Relaxed structures from a DFT study of the aqueous equilibrium [Co(H2O)6]²⁺ + CHO2⁻ ⇌ [Co(CHO2)(H2O)5]⁺ + H2O; ligand, in any protonation state: formate

They can include metastable forms and fragments. Learned potentials proposed many of the starting structures.

A dissolved species (1 C, 1 Co, 11 H and 7 O atoms, charge +1, quartet), relaxed in B3LYP-D4 in a continuum of water:
20
pbc="F F F"
Co 0.118 -0.118 0.261
O -1.51 -0.243 -1.019
C -1.823 0.525 -1.981
O -1.225 1.573 -2.317
H -2.718 0.223 -2.567
O -0.493 -1.906 1.256
O -1.065 0.967 1.675
O 1.779 -0.172 1.606
O 1.336 -1.205 -1.116
O 0.733 1.727 -0.579
H 0.133 -2.647 1.206
H -1.341 -2.264 0.947
H -1.853 1.385 1.289
H -1.394 0.44 2.422
H 1.55 -0.169 2.549
H 2.424 0.546 1.496
H 2.24 -1.393 -0.817
H 1.433 -0.794 -1.991
H 1.61 1.704 -0.993
H 0.068 1.821 -1.325

A dissolved species (1 C, 1 Co, 9 H and 6 O atoms, charge +1, quartet), relaxed in B3LYP-D4 in a continuum of water:
17
pbc="F F F"
Co 0.068 -0.07 0.022
O 0.687 -2.129 0.323
C -0.528 -2.477 0.337
O -1.446 -1.62 0.193
H -0.791 -3.544 0.476
O -1.094 1.617 -0.464
O 0.42 -0.391 -2.047
O 1.886 0.981 0.132
O -0.181 0.285 2.094
H -1.641 1.98 0.252
H 1.84 1.918 0.384
H 0.133 0.324 -2.639
H -0.907 -0.205 2.511
H -0.3 1.211 2.362
H -0.634 2.378 -0.856
H 0.042 -1.205 -2.418
H 2.446 0.948 -0.661

A dissolved species (1 C, 1 Co, 11 H and 7 O atoms, charge +1, quartet), relaxed in B3LYP-D4 in a continuum of water:
20
pbc="F F F"
Co -0.069 0.254 -0.16
O -0.869 -0.438 1.624
C -0.516 -1.436 2.323
O 0.45 -2.199 2.09
H -1.134 -1.636 3.226
O 0.633 1.025 -2.029
O -1.353 -1.015 -1.295
O -1.474 1.856 -0.235
O 1.45 -1.225 -0.13
O 1.166 1.586 0.979
H 0.927 1.951 -2.023
H 1.362 0.526 -2.431
H -1.304 -0.9 -2.258
H -1.232 -1.967 -1.142
H -2.163 1.766 -0.913
H -1.95 2.009 0.597
H 1.195 -1.735 0.697
H 1.402 -1.855 -0.866
H 1.875 1.149 1.479
H 1.605 2.284 0.467

A dissolved species (1 C, 1 Co, 11 H and 7 O atoms, charge +1, quartet), relaxed in B3LYP-D4 in a continuum of water:
20
pbc="F F F"
Co 0.037 0.061 0.303
O -1.617 0.267 -0.928
C -1.74 -0.048 -2.151
O -0.872 -0.602 -2.865
H -2.721 0.196 -2.616
O -0.752 -1.835 0.921
O -1.024 0.873 1.967
O 1.694 -0.053 1.655
O 1.158 -0.879 -1.229
O 0.766 1.987 -0.259
H -0.3 -2.251 1.672
H -0.767 -2.51 0.223
H -0.806 1.792 2.193
H -1.991 0.855 1.87
H 2.478 -0.504 1.302
H 1.509 -0.487 2.503
H 1.942 -0.383 -1.513
H 0.503 -0.837 -1.989
H 1.606 2.246 0.154
H 0.898 2.112 -1.213

A dissolved species with 12 outer waters (1 C, 1 Co, 35 H and 19 O atoms, charge +1, quartet), relaxed in B3LYP-D4 in a continuum of water:
56
pbc="F F F"
Co 0.099 0.038 0.173
O -0.394 -0.538 2.159
C 0.156 -1.405 2.908
O 1.153 -2.105 2.617
H -0.303 -1.535 3.912
O 0.639 0.633 -1.832
O -0.618 -1.851 -0.58
O -1.825 0.908 -0.182
O 2.04 -0.824 0.435
O 0.789 1.882 0.977
H 0.16 1.442 -2.124
H 1.613 0.778 -1.979
H -0.424 -1.936 -1.543
H -0.193 -2.65 -0.16
H -2.511 0.197 -0.225
H -2.149 1.584 0.475
H 1.894 -1.434 1.202
H 2.314 -1.365 -0.354
H 1.761 1.97 0.878
H 0.381 2.715 0.623
O -0.567 4.081 0.129
H -0.787 3.791 -0.781
H -1.336 3.777 0.665
O 0.536 -3.979 0.6
H 1.353 -4.252 0.127
H 0.848 -3.479 1.381
O -1.872 1.237 3.639
H -1.349 0.585 3.11
H -1.235 1.624 4.26
O 3.507 1.442 0.527
H 3.154 0.528 0.656
H 4.257 1.534 1.133
O -1.182 2.631 -2.208
H -1.742 2.752 -2.99
H -1.659 2.004 -1.615
O 0.333 -1.717 -3.132
H -0.05 -1.794 -4.019
H 0.376 -0.754 -2.917
O 2.782 -2.113 -1.822
H 1.976 -2.114 -2.383
H 2.908 -3.048 -1.546
O -3.309 -1.377 -0.255
H -2.412 -1.755 -0.409
H -3.81 -1.568 -1.062
O 3.319 0.728 -2.182
H 3.403 -0.243 -2.109
H 3.584 1.063 -1.299
O -2.572 2.818 1.551
H -2.36 2.349 2.396
H -3.527 3.055 1.584
O -5.252 3.502 1.644
H -5.812 2.874 1.161
H -5.426 4.357 1.218
O 2.886 -4.693 -0.797
H 3.642 -4.907 -0.227
H 2.812 -5.445 -1.406
